Relaxed structures: R-3m KLaTe2(11-20) on P3221 SiO2(10-11)

2 cells of KLaTe2(11-20) on 4 of SiO2(10-11), with [2-201] along [1-210]; the film is strained by +3.4% and −1.8% in the plane and −0.3% along its normal. The learned potential PET-MAD placed the film on the substrate, for up to three pairs of terminations. DFT then relaxed up to 6 Å on each side of the interface, with the rest of the substrate held and the rest of the film rigid, and the same atoms of each slab alone.

The interface (16 K, 16 La, 144 O, 72 Si and 32 Te atoms), relaxed in r2SCAN+rVV10:
280
Lattice="-9.748 0 0 0 -13.6808 0 0 0 50.4" pbc="T T F"
O -6.531 -13.539 6.697
O -1.657 -13.539 6.697
O -8.968 -6.699 6.697
O -4.094 -6.699 6.697
O -6.568 -8.196 6.844
O -1.694 -8.196 6.844
O -9.005 -1.355 6.844
O -4.131 -1.355 6.844
Si -7.606 -6.988 7.308
Si -2.732 -6.988 7.308
Si -5.169 -0.148 7.308
Si -0.295 -0.148 7.308
O -8.046 -10.364 7.429
O -3.172 -10.364 7.429
O -5.609 -3.524 7.429
O -0.735 -3.524 7.429
Si -6.868 -9.377 7.887
Si -1.994 -9.377 7.887
Si -9.306 -2.536 7.887
Si -4.431 -2.536 7.887
O -9.238 -12.634 8.042
O -4.364 -12.634 8.042
O -6.801 -5.794 8.042
O -1.927 -5.794 8.042
Si -9.078 -11.102 8.435
Si -4.204 -11.102 8.435
Si -6.641 -4.262 8.435
Si -1.767 -4.262 8.435
O -5.615 -10.239 8.451
O -0.741 -10.239 8.451
O -8.052 -3.399 8.451
O -3.178 -3.399 8.451
O -7.765 -8.199 8.886
O -2.891 -8.199 8.886
O -5.328 -1.358 8.886
O -0.454 -1.358 8.886
O -8.293 -11.072 9.884
O -3.419 -11.072 9.884
O -5.856 -4.232 9.884
O -0.982 -4.232 9.884
O -6.335 -12.984 10.255
O -1.461 -12.984 10.255
Si -8.576 -7.757 10.276
Si -3.702 -7.757 10.276
O -8.772 -6.143 10.255
O -3.898 -6.143 10.255
Si -6.139 -0.916 10.276
Si -1.265 -0.916 10.276
O -5.158 -8.42 10.477
O -0.284 -8.42 10.477
O -7.595 -1.58 10.477
O -2.721 -1.58 10.477
Si -7.229 -11.776 10.894
Si -2.355 -11.776 10.894
Si -9.666 -4.936 10.894
Si -4.792 -4.936 10.894
O -6.204 -10.635 11.473
O -1.33 -10.635 11.473
O -7.618 -8.309 11.452
O -2.744 -8.309 11.452
O -8.641 -3.795 11.473
O -3.767 -3.795 11.473
O -5.181 -1.468 11.452
O -0.307 -1.468 11.452
Si -6.179 -9.024 11.6
Si -1.305 -9.024 11.6
Si -8.616 -2.183 11.6
Si -3.742 -2.183 11.6
O -8.073 -12.416 12.11
O -3.199 -12.416 12.11
O -5.636 -5.576 12.11
O -0.762 -5.576 12.11
O -5.636 -8.64 13.068
O -0.762 -8.64 13.068
O -8.073 -1.8 13.068
O -3.199 -1.8 13.068
Si -8.616 -12.033 13.578
Si -3.742 -12.033 13.578
Si -6.179 -5.192 13.578
Si -1.305 -5.192 13.578
O -8.641 -10.421 13.705
O -3.767 -10.421 13.705
O -6.204 -3.581 13.705
O -1.33 -3.581 13.705
O -5.219 -12.647 13.773
O -0.345 -12.647 13.773
O -7.656 -5.807 13.773
O -2.782 -5.807 13.773
Si -9.575 -9.226 14.25
Si -4.701 -9.226 14.25
Si -7.138 -2.385 14.25
Si -2.264 -2.385 14.25
O -7.656 -12.645 14.726
O -2.782 -12.645 14.726
O -5.219 -5.804 14.726
O -0.345 -5.804 14.726
O -8.641 -8.031 14.795
O -3.767 -8.031 14.795
O -6.204 -1.19 14.795
O -1.33 -1.19 14.795
Si -6.179 -13.259 14.921
Si -1.305 -13.259 14.921
Si -8.616 -6.419 14.921
Si -3.742 -6.419 14.921
O -5.636 -9.812 15.431
O -0.762 -9.812 15.431
O -8.073 -2.971 15.431
O -3.199 -2.971 15.431
O -5.636 -12.876 16.39
O -0.762 -12.876 16.39
O -8.073 -6.035 16.39
O -3.199 -6.035 16.39
Si -6.179 -9.428 16.9
Si -1.305 -9.428 16.9
Si -8.616 -2.588 16.9
Si -3.742 -2.588 16.9
O -6.204 -7.816 17.026
O -1.33 -7.816 17.026
O -8.641 -0.976 17.026
O -3.767 -0.976 17.026
O -7.656 -10.043 17.095
O -2.782 -10.043 17.095
O -5.219 -3.202 17.095
O -0.345 -3.202 17.095
Si -9.575 -13.462 17.571
Si -4.701 -13.462 17.571
Si -7.138 -6.621 17.571
Si -2.264 -6.621 17.571
O -5.219 -10.04 18.048
O -0.345 -10.04 18.048
O -7.656 -3.2 18.048
O -2.782 -3.2 18.048
O -8.641 -12.267 18.116
O -3.767 -12.267 18.116
O -6.204 -5.426 18.116
O -1.33 -5.426 18.116
Si -8.616 -10.655 18.243
Si -3.742 -10.655 18.243
Si -6.179 -3.814 18.243
Si -1.305 -3.814 18.243
O -8.073 -7.207 18.753
O -3.199 -7.207 18.753
O -5.636 -0.367 18.753
O -0.762 -0.367 18.753
O -8.073 -10.271 19.711
O -3.199 -10.271 19.711
O -5.636 -3.431 19.711
O -0.762 -3.431 19.711
Si -6.146 -13.586 20.227
Si -1.281 -13.646 20.222
Si -8.625 -6.812 20.211
Si -3.724 -6.779 20.212
O -3.669 -5.161 20.206
O -1.261 -12.028 20.336
O -8.648 -5.205 20.347
O -6.158 -11.973 20.398
O -0.353 -7.433 20.353
O -2.777 -0.521 20.4
O -5.204 -7.337 20.54
O -7.655 -0.373 20.529
Si -4.598 -3.997 20.812
Si -9.467 -3.916 20.841
Si -7.149 -10.806 20.926
Si -2.221 -10.845 20.866
O -8.427 -2.732 21.136
O -2.752 -7.366 21.349
O -5.19 -0.578 21.33
O -6.209 -9.599 21.431
O -1.315 -9.633 21.423
O -7.685 -7.407 21.382
O -3.691 -2.787 21.356
O -0.352 -0.633 21.368
Si -1.296 -8.017 21.527
Si -3.715 -1.18 21.537
Si -6.207 -7.996 21.629
Si -8.594 -1.184 21.556
O -5.395 -4.7 22.038
O -3.12 -11.459 22.072
O -8.108 -11.311 22.147
O -0.509 -4.222 22.207
O -0.721 -7.578 22.957
O -3.185 -0.818 23.005
O -8.236 -1.063 23.131
O -5.811 -7.703 23.178
O -3.663 -9.219 23.304
O -6.045 -2.543 23.326
Si -5.927 -4.149 23.447
Si -3.659 -10.828 23.451
Si -8.618 -10.977 23.651
O -7.34 -4.855 23.748
Si -1.025 -3.943 23.696
O -5.134 -11.342 23.806
O -2.424 -4.719 23.774
O -8.736 -9.381 23.875
O -0.261 -11.721 23.997
Si -4.585 -8.153 24.137
O -1.294 -2.387 24.056
Si -6.935 -1.384 24.056
O -6.072 -0.011 24.05
Si -9.697 -8.116 24.267
O -3.64 -6.86 24.399
Si -2.491 -1.304 24.378
O -7.529 -11.513 24.731
O -2.708 -11.219 24.706
O -8.659 -6.946 24.718
O -4.873 -4.484 24.657
Si -6.077 -12.245 24.753
Si -3.465 -5.318 24.844
O -9.672 -4.464 24.784
Si -8.325 -5.382 24.925
O -1.654 -0.03 24.957
Si -1.401 -12.121 25.094
O -0.935 -8.497 25.451
O -3.53 -1.856 25.452
O -4.848 -8.772 25.59
O -7.196 -1.864 25.556
K -9.683 -2.007 26.511
K -7.297 -9.023 26.616
La -2.751 -8.722 26.679
La -5.25 -2.35 26.777
Te -5.601 -12.568 27.147
Te -7.084 -5.272 27.056
Te -2.572 -5.216 27.108
Te -1.065 -11.557 27.465
K -8.445 -12.256 29.661
La -3.689 -12.263 29.696
Te -3.743 -9.03 29.738
Te -8.957 -8.502 29.693
Te -8.412 -2.159 29.695
Te -3.932 -1.808 29.713
La -8.707 -5.349 29.814
K -3.933 -5.501 29.983
Te -6.046 -12.357 32.003
Te -1.57 -12.058 32.004
K -6.248 -8.789 32.004
La -1.372 -8.784 32.002
Te -1.172 -5.517 32.003
Te -6.444 -5.218 32.004
La -6.246 -1.943 32.002
K -1.374 -1.949 32.004
K -8.685 -12.209 34.344
La -3.809 -12.204 34.342
Te -3.609 -8.937 34.343
Te -8.881 -8.638 34.344
La -8.683 -5.364 34.342
K -3.811 -5.369 34.344
Te -8.483 -2.097 34.343
Te -4.007 -1.797 34.344
Te -6.046 -12.357 36.682
Te -1.57 -12.058 36.683
K -6.248 -8.789 36.683
La -1.372 -8.784 36.681
Te -1.172 -5.517 36.682
Te -6.444 -5.218 36.683
La -6.246 -1.943 36.681
K -1.374 -1.949 36.683
K -8.685 -12.209 39.023
La -3.809 -12.204 39.021
Te -3.609 -8.937 39.022
Te -8.881 -8.638 39.023
La -8.683 -5.364 39.021
K -3.811 -5.369 39.023
Te -8.483 -2.097 39.022
Te -4.007 -1.797 39.023
Te -6.127 -12.34 41.346
Te -1.489 -12.075 41.345
Te -1.253 -5.5 41.346
Te -6.363 -5.235 41.345
K -6.25 -8.786 41.395
K -1.376 -1.946 41.395
La -1.371 -8.787 41.527
La -6.245 -1.947 41.527
La -3.807 -12.21 43.368
La -8.681 -5.37 43.368
K -8.681 -12.21 43.743
Te -3.65 -9.136 43.743
Te -8.834 -8.447 43.739
K -3.807 -5.37 43.743
Te -8.524 -2.296 43.743
Te -3.96 -1.607 43.739

The strained slab of R-3m KLaTe2(11-20) alone (16 K, 16 La and 32 Te atoms), relaxed in r2SCAN+rVV10:
64
Lattice="-9.748 0 0 0 -13.6808 0 0 0 30.24" pbc="T T F"
Te -6.166 -12.576 6.903
Te -1.649 -11.895 6.902
K -6.346 -8.81 6.869
Te -1.292 -5.737 6.901
Te -6.524 -5.053 6.901
K -1.472 -1.972 6.869
La -1.471 -8.815 7.257
La -6.346 -1.974 7.257
La -3.907 -12.236 9.129
La -8.781 -5.395 9.129
K -8.784 -12.236 9.226
K -3.91 -5.395 9.223
Te -3.796 -8.937 9.288
Te -8.894 -8.694 9.289
Te -8.671 -2.097 9.289
Te -4.021 -1.853 9.288
Te -6.145 -12.387 11.613
Te -1.669 -12.087 11.614
K -6.348 -8.819 11.614
La -1.472 -8.813 11.612
Te -1.271 -5.546 11.613
Te -6.543 -5.247 11.614
La -6.346 -1.973 11.612
K -1.474 -1.978 11.614
K -8.785 -12.239 13.953
La -3.909 -12.233 13.952
Te -3.708 -8.966 13.953
Te -8.98 -8.667 13.954
La -8.783 -5.393 13.952
K -3.911 -5.398 13.953
Te -8.582 -2.126 13.953
Te -4.106 -1.827 13.954
Te -6.145 -12.387 16.292
Te -1.669 -12.087 16.293
K -6.348 -8.819 16.293
La -1.472 -8.813 16.291
Te -1.271 -5.546 16.292
Te -6.543 -5.247 16.293
La -6.346 -1.973 16.291
K -1.474 -1.978 16.293
K -8.785 -12.239 18.633
La -3.909 -12.233 18.631
Te -3.708 -8.966 18.632
Te -8.98 -8.667 18.633
La -8.783 -5.393 18.631
K -3.911 -5.398 18.633
Te -8.582 -2.126 18.632
Te -4.106 -1.827 18.633
Te -6.227 -12.37 20.955
Te -1.588 -12.104 20.955
K -6.349 -8.816 21.005
Te -1.353 -5.529 20.955
Te -6.462 -5.264 20.955
K -1.475 -1.975 21.005
La -1.47 -8.817 21.137
La -6.345 -1.976 21.137
La -3.907 -12.239 22.977
La -8.781 -5.399 22.977
Te -8.934 -8.477 23.349
Te -4.06 -1.636 23.349
K -8.78 -12.239 23.353
Te -3.749 -9.166 23.353
K -3.906 -5.399 23.353
Te -8.623 -2.325 23.353

The interface (16 K, 16 La, 144 O, 72 Si and 32 Te atoms), relaxed in r2SCAN+rVV10:
280
Lattice="-9.748 0 0 0 -13.6808 0 0 0 51.2" pbc="T T F"
O -5.492 -11.086 6.558
O -0.618 -11.086 6.558
O -7.929 -4.245 6.558
O -3.055 -4.245 6.558
Si -6.115 -10.576 7.851
Si -1.241 -10.576 7.851
Si -8.552 -3.736 7.851
Si -3.678 -3.736 7.851
O -6.097 -8.845 8.05
O -1.223 -8.845 8.05
O -8.534 -2.004 8.05
O -3.66 -2.004 8.05
O -7.676 -10.886 8.238
O -2.802 -10.886 8.238
O -5.239 -4.046 8.238
O -0.365 -4.046 8.238
Si -6.719 -7.809 9.013
Si -1.845 -7.809 9.013
Si -9.156 -0.969 9.013
Si -4.282 -0.969 9.013
O -8.597 -13.199 9.109
O -3.723 -13.199 9.109
O -6.16 -6.359 9.109
O -1.286 -6.359 9.109
O -5.29 -11.012 9.246
O -0.416 -11.012 9.246
O -7.727 -4.172 9.246
O -2.853 -4.172 9.246
Si -8.653 -11.535 9.3
Si -3.779 -11.535 9.3
Si -6.216 -4.695 9.3
Si -1.342 -4.695 9.3
O -8.015 -8.167 9.855
O -3.141 -8.167 9.855
O -5.578 -1.326 9.855
O -0.704 -1.326 9.855
O -8.117 -11.27 10.807
O -3.243 -11.27 10.807
O -5.68 -4.429 10.807
O -0.806 -4.429 10.807
Si -8.625 -7.775 11.329
Si -3.751 -7.775 11.329
Si -6.188 -0.934 11.329
Si -1.314 -0.934 11.329
O -6.204 -13.022 11.432
O -1.33 -13.022 11.432
O -5.261 -8.377 11.424
O -0.387 -8.377 11.424
O -8.641 -6.181 11.432
O -3.767 -6.181 11.432
O -7.698 -1.536 11.424
O -2.824 -1.536 11.424
Si -7.153 -11.819 11.959
Si -2.279 -11.819 11.959
Si -9.59 -4.979 11.959
Si -4.716 -4.979 11.959
O -7.673 -8.429 12.445
O -2.799 -8.429 12.445
O -5.236 -1.588 12.445
O -0.362 -1.588 12.445
O -6.204 -10.635 12.504
O -1.33 -10.635 12.504
O -8.641 -3.795 12.504
O -3.767 -3.795 12.504
Si -6.179 -9.024 12.63
Si -1.305 -9.024 12.63
Si -8.616 -2.183 12.63
Si -3.742 -2.183 12.63
O -8.073 -12.416 13.14
O -3.199 -12.416 13.14
O -5.636 -5.576 13.14
O -0.762 -5.576 13.14
O -5.636 -8.64 14.099
O -0.762 -8.64 14.099
O -8.073 -1.8 14.099
O -3.199 -1.8 14.099
Si -8.616 -12.033 14.609
Si -3.742 -12.033 14.609
Si -6.179 -5.192 14.609
Si -1.305 -5.192 14.609
O -8.641 -10.421 14.735
O -3.767 -10.421 14.735
O -6.204 -3.581 14.735
O -1.33 -3.581 14.735
O -5.219 -12.647 14.804
O -0.345 -12.647 14.804
O -7.656 -5.807 14.804
O -2.782 -5.807 14.804
Si -9.575 -9.226 15.28
Si -4.701 -9.226 15.28
Si -7.138 -2.385 15.28
Si -2.264 -2.385 15.28
O -7.656 -12.645 15.757
O -2.782 -12.645 15.757
O -8.641 -8.031 15.825
O -3.767 -8.031 15.825
O -5.219 -5.804 15.757
O -0.345 -5.804 15.757
O -6.204 -1.19 15.825
O -1.33 -1.19 15.825
Si -6.179 -13.259 15.952
Si -1.305 -13.259 15.952
Si -8.616 -6.419 15.952
Si -3.742 -6.419 15.952
O -5.636 -9.812 16.462
O -0.762 -9.812 16.462
O -8.073 -2.971 16.462
O -3.199 -2.971 16.462
O -5.636 -12.876 17.42
O -0.762 -12.876 17.42
O -8.073 -6.035 17.42
O -3.199 -6.035 17.42
Si -6.179 -9.428 17.93
Si -1.305 -9.428 17.93
Si -8.616 -2.588 17.93
Si -3.742 -2.588 17.93
O -7.656 -10.043 18.125
O -2.782 -10.043 18.125
O -6.204 -7.816 18.057
O -1.33 -7.816 18.057
O -5.219 -3.202 18.125
O -0.345 -3.202 18.125
O -8.641 -0.976 18.057
O -3.767 -0.976 18.057
Si -9.575 -13.462 18.602
Si -4.701 -13.462 18.602
Si -7.138 -6.621 18.602
Si -2.264 -6.621 18.602
O -8.641 -12.267 19.147
O -3.767 -12.267 19.147
O -5.219 -10.04 19.078
O -0.345 -10.04 19.078
O -6.204 -5.426 19.147
O -1.33 -5.426 19.147
O -7.656 -3.2 19.078
O -2.782 -3.2 19.078
Si -8.616 -10.655 19.273
Si -3.742 -10.655 19.273
Si -6.179 -3.814 19.273
Si -1.305 -3.814 19.273
O -8.073 -7.207 19.784
O -3.199 -7.207 19.784
O -5.636 -0.367 19.784
O -0.762 -0.367 19.784
O -8.073 -10.271 20.742
O -3.199 -10.271 20.742
O -5.636 -3.431 20.742
O -0.762 -3.431 20.742
Si -6.096 -13.637 21.28
O -6.104 -12.02 21.302
Si -8.578 -6.843 21.282
Si -3.715 -6.828 21.269
Si -1.251 -0.012 21.289
O -1.335 -12.082 21.373
O -8.64 -5.231 21.421
O -3.778 -5.217 21.404
O -5.188 -7.431 21.485
O -0.298 -7.446 21.545
O -2.693 -0.658 21.596
O -7.563 -0.52 21.612
Si -7.06 -10.851 21.858
Si -2.257 -10.877 21.917
Si -9.521 -3.97 21.885
Si -4.729 -4.03 21.937
O -6.138 -9.671 22.423
O -1.291 -9.696 22.419
O -2.745 -7.45 22.399
O -7.598 -7.447 22.413
O -8.518 -2.816 22.363
O -0.261 -0.61 22.416
O -5.126 -0.543 22.425
O -3.791 -2.85 22.495
Si -6.126 -8.072 22.634
Si -1.292 -8.101 22.642
Si -3.71 -1.252 22.701
Si -8.547 -1.23 22.678
O -7.975 -11.47 23.027
O -0.816 -4.35 23.045
O -3.173 -11.42 23.133
O -5.747 -4.563 23.077
O -5.601 -7.785 24.123
O -0.855 -7.831 24.169
O -8.179 -1.055 24.241
O -3.279 -1.013 24.241
Si -8.611 -11.119 24.449
O -2.995 -4.893 24.415
O -0.331 -11.752 24.517
Si -1.52 -4.272 24.455
Si -3.624 -11.065 24.641
Si -6.254 -4.257 24.571
O -8.677 -9.536 24.748
O -7.787 -4.71 24.775
O -5.119 -11.59 24.88
O -3.671 -9.469 24.863
O -6.203 -2.684 24.92
O -1.56 -2.814 25.199
Si -9.532 -8.275 25.31
Si -4.669 -8.28 25.373
O -8.479 -7.063 25.445
Si -7.09 -1.413 25.406
O -6.023 -0.216 25.413
O -0.583 -5.142 25.458
Si -2.327 -1.38 25.502
O -7.655 -11.78 25.592
O -5.295 -5.028 25.629
O -1.159 -0.283 25.552
O -2.623 -11.757 25.725
O -3.642 -7.08 25.694
Si -1.09 -12.366 25.822
Si -8.753 -5.52 25.794
Si -3.723 -5.481 25.765
Si -6.119 -12.359 25.877
O -3.023 -4.926 27.08
O -0.346 -12.014 27.175
O -8.698 -5.084 27.317
O -5.991 -12.148 27.437
Te -5.971 -8.655 27.433
Te -0.784 -8.628 27.557
Te -8.051 -1.566 27.739
La -1.046 -4.107 27.753
Te -3.257 -1.471 27.824
K -6.264 -4.824 27.998
La -8.102 -11.365 28.106
K -3.405 -11.282 28.249
K -0.67 -0.984 30.52
La -5.526 -1.158 30.612
Te -5.761 -11.616 30.729
Te -0.458 -11.16 30.731
La -0.578 -7.97 30.74
K -5.43 -7.911 30.699
Te -0.694 -4.775 30.796
Te -5.325 -4.265 30.936
La -7.922 -11.367 32.971
K -3.05 -11.362 32.973
Te -8.119 -8.093 32.973
Te -2.848 -7.794 32.972
K -7.924 -4.521 32.973
La -3.048 -4.527 32.971
Te -3.245 -1.253 32.973
Te -7.722 -0.953 32.972
Te -5.683 -11.513 35.312
Te -0.411 -11.214 35.311
K -5.487 -7.942 35.312
La -0.611 -7.947 35.31
Te -0.808 -4.673 35.312
Te -5.285 -4.374 35.311
La -5.485 -1.107 35.31
K -0.613 -1.101 35.312
La -7.922 -11.367 37.65
La -3.048 -4.527 37.65
K -3.05 -11.362 37.652
Te -8.119 -8.093 37.652
Te -2.848 -7.794 37.651
K -7.924 -4.521 37.652
Te -3.245 -1.253 37.652
Te -7.722 -0.953 37.651
Te -5.683 -11.513 39.991
Te -0.411 -11.214 39.99
K -5.487 -7.942 39.991
La -0.611 -7.947 39.989
Te -0.808 -4.673 39.991
Te -5.285 -4.374 39.99
La -5.485 -1.107 39.989
K -0.613 -1.101 39.991
Te -8.039 -8.076 42.313
Te -2.929 -7.811 42.314
Te -3.164 -1.236 42.313
Te -7.803 -0.97 42.314
K -3.052 -11.365 42.364
K -7.926 -4.524 42.364
La -7.921 -11.364 42.495
La -3.047 -4.523 42.495
La -0.609 -7.941 44.336
La -5.483 -1.101 44.336
Te -5.636 -11.704 44.708
Te -0.452 -11.015 44.711
K -5.483 -7.941 44.712
Te -0.762 -4.863 44.708
Te -5.326 -4.174 44.711
K -0.609 -1.101 44.712
